Relaxed structures: Nb(110) on HfO2(−111) (baddeleyite structure)

The metal film is strained to fit the substrate, and the learned potential PET-MAD placed it. DFT then relaxed the substrate's upper half and the film's two nearest planes, with the rest of the film rigid.

The substrate's slab alone (24 Hf and 48 O atoms), relaxed in r2SCAN+rVV10:
72
Lattice="-3.4801 6.5133 0 -9.9241 -6.5133 0 0 0 28.3356" pbc="T T F"
O -8.221 -4.924 5.5
O -4.999 1.59 5.5
O -8.753 2.442 5.941
O -2.051 2.442 5.941
O -6.738 -0.733 6.031
O -3.516 5.781 6.031
Hf -9.978 -5.011 6.378
O -9.831 -2.896 6.38
Hf -6.756 1.502 6.378
O -6.609 3.618 6.38
Hf -11.821 -2.125 6.647
Hf -5.119 -2.125 6.647
O -10.458 -0.54 6.684
O -3.756 -0.539 6.684
Hf -8.52 -1.416 6.925
Hf -10.348 1.513 6.936
Hf -3.646 1.513 6.936
Hf -5.298 5.097 6.925
O -7.07 -2.853 7.435
O -3.848 3.661 7.435
O -8.352 0.548 7.64
O -1.65 0.548 7.64
O -8.807 -5.068 7.983
O -5.585 1.445 7.983
O -11.586 -2.422 8.615
O -4.884 -2.422 8.615
O -8.805 -1.725 8.985
O -5.583 4.788 8.985
O -10.072 1.727 9.221
O -3.37 1.727 9.221
Hf -6.836 -2.6 9.527
Hf -3.614 3.913 9.527
O -6.632 -0.571 9.63
O -3.41 5.942 9.63
Hf -8.576 0.315 9.787
Hf -1.874 0.315 9.787
Hf -8.566 -5.53 9.957
Hf -5.344 0.984 9.957
O -10.512 -4.62 10.105
O -7.29 1.894 10.105
Hf -10.323 -2.583 10.23
Hf -7.101 3.931 10.23
O -10.528 -0.429 10.524
O -3.826 -0.429 10.524
O -8.339 -3.482 10.762
O -5.117 3.032 10.762
O -5.562 -2.775 11.138
O -2.34 3.739 11.138
O -8.329 -0.135 11.766
O -1.627 -0.135 11.766
O -8.781 -5.76 12.1
O -5.559 0.753 12.1
O -10.073 -2.35 12.325
O -6.851 4.163 12.325
Hf -8.617 -3.79 12.814
Hf -10.265 -0.206 12.821
Hf -3.563 -0.206 12.821
Hf -5.395 2.723 12.814
Hf -5.32 -3.08 13.105
O -10.161 1.847 13.067
O -3.459 1.847 13.067
Hf -2.098 3.433 13.105
O -7.309 -2.311 13.366
Hf -7.156 -0.193 13.368
Hf -0.454 -0.193 13.368
O -4.087 4.203 13.366
O -10.399 -4.479 13.71
O -7.177 2.035 13.71
O -11.867 -1.132 13.813
O -5.165 -1.132 13.813
O -8.912 -0.279 14.253
O -2.21 -0.279 14.253

The strained film alone (44 Nb atoms), relaxed in r2SCAN+rVV10:
44
Lattice="-3.4801 6.5133 0 -9.9241 -6.5133 0 0 0 28.3356" pbc="T T F"
Nb -8.823 -4.349 16.535
Nb -6.433 -1.981 16.535
Nb -9.186 -1.388 16.535
Nb -11.939 -0.796 16.535
Nb -1.289 -0.204 16.535
Nb -4.042 0.388 16.535
Nb -6.796 0.98 16.535
Nb -9.549 1.572 16.535
Nb -1.652 2.756 16.535
Nb -4.406 3.349 16.535
Nb -7.159 3.941 16.535
Nb -10.019 -5.537 18.699
Nb -7.628 -3.168 18.699
Nb -10.382 -2.576 18.699
Nb -2.485 -1.392 18.699
Nb -5.238 -0.8 18.699
Nb -7.992 -0.207 18.699
Nb -10.745 0.385 18.699
Nb -2.848 1.569 18.699
Nb -5.601 2.161 18.699
Nb -8.355 2.753 18.699
Nb -3.211 4.529 18.699
Nb -8.823 -4.354 21.004
Nb -6.433 -1.985 21.004
Nb -9.186 -1.393 21.004
Nb -11.94 -0.801 21.004
Nb -1.289 -0.209 21.004
Nb -4.043 0.383 21.004
Nb -6.796 0.975 21.004
Nb -9.55 1.568 21.004
Nb -1.652 2.752 21.004
Nb -4.406 3.344 21.004
Nb -7.159 3.936 21.004
Nb -10.018 -5.538 23.334
Nb -7.628 -3.169 23.334
Nb -10.382 -2.577 23.334
Nb -2.484 -1.393 23.334
Nb -5.238 -0.801 23.334
Nb -7.991 -0.209 23.334
Nb -10.745 0.383 23.334
Nb -2.848 1.567 23.334
Nb -5.601 2.16 23.334
Nb -8.355 2.752 23.334
Nb -3.211 4.528 23.334
